Relaxed structures: Pm-3m NiAl(110) on P4/nmm BiOBr(001)

4 cells of NiAl(110) on 3 of BiOBr(001), with [001] along [110]; the film is strained by +3.0% and −2.9% in the plane and +0.5% along its normal. The learned potential PET-MAD placed the film on the substrate, for up to three pairs of terminations. DFT then relaxed up to 6 Å on each side of the interface, with the rest of the substrate held and the rest of the film rigid, and the same atoms of each slab alone.

The interface (24 Al, 18 Bi, 18 Br, 24 Ni and 18 O atoms), relaxed in r2SCAN+rVV10:
102
Lattice="3.9257 3.9257 0 -7.8514 3.9257 0 0 0 50.4" pbc="T T F"
Br -5.892 3.93 7.561
Br -1.967 3.93 7.561
Br 1.959 3.93 7.561
Bi -0.006 1.962 9.154
Bi -3.932 5.888 9.154
Bi -0.006 5.888 9.154
O -0.003 0.003 10.395
O -1.966 1.964 10.395
O 1.96 1.964 10.395
O -3.929 3.928 10.395
O -0.003 3.929 10.395
O -1.966 5.89 10.395
Bi -5.891 3.929 11.641
Bi -1.965 3.929 11.641
Bi 1.96 3.929 11.641
Br -3.926 1.963 13.181
Br 0 1.963 13.181
Br -3.926 5.889 13.181
Br -5.889 3.926 15.735
Br -1.963 3.926 15.735
Br 1.963 3.926 15.735
Bi -3.926 1.963 17.282
Bi 0 1.963 17.282
Bi -3.926 5.889 17.282
O 0 0 18.531
O -1.963 1.963 18.531
O 1.963 1.963 18.531
O -3.926 3.926 18.531
O 0 3.926 18.531
O -1.963 5.889 18.531
Bi -5.889 3.926 19.78
Bi -1.963 3.926 19.78
Bi 1.963 3.926 19.78
Br -3.926 1.963 21.327
Br 0 1.963 21.327
Br -3.926 5.889 21.327
Br -5.889 3.926 23.881
Br -1.963 3.926 23.881
Br 1.963 3.926 23.881
Bi 0 1.963 25.397
Bi -3.927 5.887 25.397
Bi -0.001 5.888 25.398
O -1.963 1.96 26.637
O 1.962 1.962 26.636
O -3.926 3.926 26.635
O -0.002 3.924 26.636
O 3.924 3.926 26.635
O -1.963 5.888 26.635
Bi -5.888 3.922 27.878
Bi -1.968 3.931 27.872
Bi 1.967 3.925 27.863
Br -3.931 1.966 29.415
Br -0.006 1.951 29.416
Br -3.922 5.891 29.421
Al -0.239 1.322 32.632
Al 1.726 3.289 32.662
Al -3.18 4.265 32.661
Al -1.221 6.231 32.651
Ni -2.688 1.816 32.808
Ni -0.735 3.775 32.814
Ni -5.642 4.75 32.81
Ni -3.667 6.726 32.796
Al 0.254 4.756 34.75
Al -4.655 5.741 34.742
Ni 0.739 2.3 34.756
Al -1.712 2.795 34.754
Ni -4.164 3.282 34.763
Al -6.619 3.774 34.751
Ni 2.71 4.269 34.766
Ni -2.203 5.252 34.767
Al -0.238 1.323 36.795
Ni -2.695 1.814 36.792
Al 1.724 3.284 36.79
Ni -0.726 3.775 36.791
Al -3.183 4.266 36.794
Ni -5.635 4.759 36.787
Al -1.22 6.23 36.795
Ni -3.674 6.718 36.788
Ni 0.743 2.304 38.837
Al -1.711 2.794 38.827
Ni -4.164 3.285 38.837
Al -6.618 3.776 38.827
Ni 2.706 4.267 38.837
Al 0.252 4.757 38.827
Ni -2.202 5.248 38.837
Al -4.655 5.739 38.827
Ni -2.691 1.812 40.825
Ni -0.728 3.775 40.825
Ni -5.635 4.756 40.825
Ni -3.672 6.719 40.825
Al -0.238 1.321 40.879
Al 1.725 3.284 40.879
Al -3.182 4.266 40.879
Al -1.219 6.229 40.879
Ni 0.746 2.302 42.829
Ni -4.161 3.283 42.829
Ni 2.709 4.265 42.829
Ni -2.199 5.246 42.829
Al -1.708 2.795 42.949
Al -6.615 3.776 42.949
Al 0.255 4.758 42.949
Al -4.652 5.739 42.949

The strained slab of Pm-3m NiAl(110) alone (24 Al and 24 Ni atoms), relaxed in r2SCAN+rVV10:
48
Lattice="3.9257 3.9257 0 -7.8514 3.9257 0 0 0 24" pbc="T T F"
Al -0.24 1.317 6.817
Al 1.723 3.28 6.817
Al -3.184 4.261 6.817
Al -1.221 6.224 6.817
Ni -2.694 1.807 6.997
Ni -0.731 3.77 6.997
Ni -5.638 4.752 6.997
Ni -3.675 6.714 6.997
Ni 0.741 2.298 8.942
Al -1.712 2.789 8.937
Ni -4.166 3.28 8.942
Al -6.619 3.77 8.937
Ni 2.704 4.261 8.942
Al 0.251 4.752 8.937
Ni -2.203 5.242 8.942
Al -4.657 5.733 8.937
Al -0.24 1.317 10.979
Ni -2.694 1.807 10.978
Al 1.723 3.279 10.979
Ni -0.731 3.77 10.978
Al -3.184 4.261 10.979
Ni -5.638 4.751 10.978
Al -1.222 6.224 10.979
Ni -3.675 6.714 10.978
Ni 0.741 2.298 13.023
Al -1.713 2.789 13.013
Ni -4.166 3.28 13.023
Al -6.62 3.77 13.013
Ni 2.704 4.261 13.023
Al 0.25 4.752 13.013
Ni -2.203 5.243 13.023
Al -4.657 5.733 13.013
Ni -2.693 1.806 15.012
Ni -0.73 3.769 15.012
Ni -5.637 4.751 15.012
Ni -3.674 6.713 15.012
Al -0.24 1.316 15.065
Al 1.723 3.279 15.065
Al -3.184 4.26 15.065
Al -1.221 6.223 15.065
Ni 0.744 2.296 17.015
Ni -4.163 3.278 17.015
Ni 2.707 4.259 17.015
Ni -2.2 5.24 17.015
Al -1.709 2.789 17.135
Al -6.617 3.771 17.135
Al 0.253 4.752 17.135
Al -4.654 5.734 17.135
